Relaxed structures from a DFT study of ScI3 adsorbed on Al/Sc-terminated Al3Sc(111)

They can include metastable forms and reference structures, such as a clean host or a free molecule. Learned potentials proposed many of the starting structures, and made any amorphous part.

A slab (Al48I3Sc17), relaxed in rev-vdW-DF2 with the first 32 atoms held:
68
Lattice="11.5808 0 0 -5.7904 10.0292 0 0 0 22.5" pbc="T T F"
Sc 0 0 6
Al 2.895 0 6
Sc 5.79 0 6
Al 8.686 0 6
Al -1.448 2.507 6
Al 1.448 2.507 6
Al 4.343 2.507 6
Al 7.238 2.507 6
Sc -2.895 5.015 6
Al 0 5.015 6
Sc 2.895 5.015 6
Al 5.79 5.015 6
Al -4.343 7.522 6
Al -1.448 7.522 6
Al 1.448 7.522 6
Al 4.343 7.522 6
Al 1.448 0.836 8.364
Al 4.343 0.836 8.364
Al 7.238 0.836 8.364
Al 10.133 0.836 8.364
Sc 0 3.343 8.364
Al 2.895 3.343 8.364
Sc 5.79 3.343 8.364
Al 8.686 3.343 8.364
Al -1.448 5.85 8.364
Al 1.448 5.85 8.364
Al 4.343 5.85 8.364
Al 7.238 5.85 8.364
Sc -2.895 8.358 8.364
Al 0 8.358 8.364
Sc 2.895 8.358 8.364
Al 5.79 8.358 8.364
Sc 2.882 1.669 10.703
Sc 8.688 1.671 10.697
Sc -0.004 6.688 10.711
Sc 5.786 6.699 10.703
Al -0.004 1.717 10.766
Al 5.787 1.677 10.75
Al -1.43 4.184 10.798
Al 1.418 4.181 10.805
Al 4.339 4.181 10.751
Al 7.231 4.179 10.75
Al -2.885 6.708 10.801
Al 2.879 6.711 10.805
Al -4.313 9.176 10.76
Al -1.461 9.174 10.8
Al 1.452 9.176 10.798
Al 4.301 9.175 10.766
Al 4.339 2.514 13.024
Al 7.243 2.504 13.032
Al 5.784 5.014 13.024
Sc 11.576 0.003 13.054
Al -1.402 2.507 13.182
Al 1.395 2.499 13.2
Al -4.328 7.574 13.188
Al 4.324 7.572 13.198
Al -2.934 9.99 13.187
Al 2.918 9.99 13.183
Sc 5.787 0.051 13.272
Al -0.011 5 13.256
Sc 2.935 4.992 13.281
Sc 8.64 4.991 13.273
Al -1.457 7.527 13.268
Al 1.455 7.539 13.256
Sc 5.788 3.344 15.369
I 5.759 0.625 16.195
I 3.436 4.713 16.195
I 8.136 4.715 16.195

A slab (Al48I3Sc17), relaxed in rev-vdW-DF2 with the first 32 atoms held:
68
Lattice="11.5808 0 0 -5.7904 10.0292 0 0 0 22.5" pbc="T T F"
Sc 0 0 6
Al 2.895 0 6
Sc 5.79 0 6
Al 8.686 0 6
Al -1.448 2.507 6
Al 1.448 2.507 6
Al 4.343 2.507 6
Al 7.238 2.507 6
Sc -2.895 5.015 6
Al 0 5.015 6
Sc 2.895 5.015 6
Al 5.79 5.015 6
Al -4.343 7.522 6
Al -1.448 7.522 6
Al 1.448 7.522 6
Al 4.343 7.522 6
Al 1.448 0.836 8.364
Al 4.343 0.836 8.364
Al 7.238 0.836 8.364
Al 10.133 0.836 8.364
Sc 0 3.343 8.364
Al 2.895 3.343 8.364
Sc 5.79 3.343 8.364
Al 8.686 3.343 8.364
Al -1.448 5.85 8.364
Al 1.448 5.85 8.364
Al 4.343 5.85 8.364
Al 7.238 5.85 8.364
Sc -2.895 8.358 8.364
Al 0 8.358 8.364
Sc 2.895 8.358 8.364
Al 5.79 8.358 8.364
Sc 2.894 1.675 10.69
Sc 8.679 1.675 10.695
Sc -0.003 6.688 10.675
Sc 5.787 6.686 10.69
Al -0.003 1.714 10.762
Al 5.787 1.694 10.832
Al -1.455 4.172 10.781
Al 1.447 4.17 10.784
Al 4.353 4.173 10.825
Al 7.216 4.171 10.832
Al -2.906 6.693 10.783
Al 2.902 6.691 10.784
Al -4.314 9.177 10.757
Al -1.459 9.2 10.783
Al 1.45 9.203 10.781
Al 4.304 9.175 10.762
Sc -0.002 0.001 13.045
Al -0.004 4.898 13.04
Al -1.551 7.582 13.045
Al 1.547 7.584 13.04
Al -1.425 2.486 13.195
Al 1.428 2.472 13.201
Al 4.359 2.527 13.241
Al 5.781 4.991 13.241
Al -4.359 7.566 13.186
Al 4.364 7.556 13.201
Al -2.942 10.021 13.186
Al 2.925 10.021 13.195
Al 7.219 2.518 13.259
Sc -2.849 5.043 13.29
Sc 2.844 5.044 13.296
Sc -0.001 9.975 13.29
Sc -0.001 6.687 15.294
I -2.329 5.329 16.194
I 2.333 5.34 16.196
I 0.011 9.382 16.194
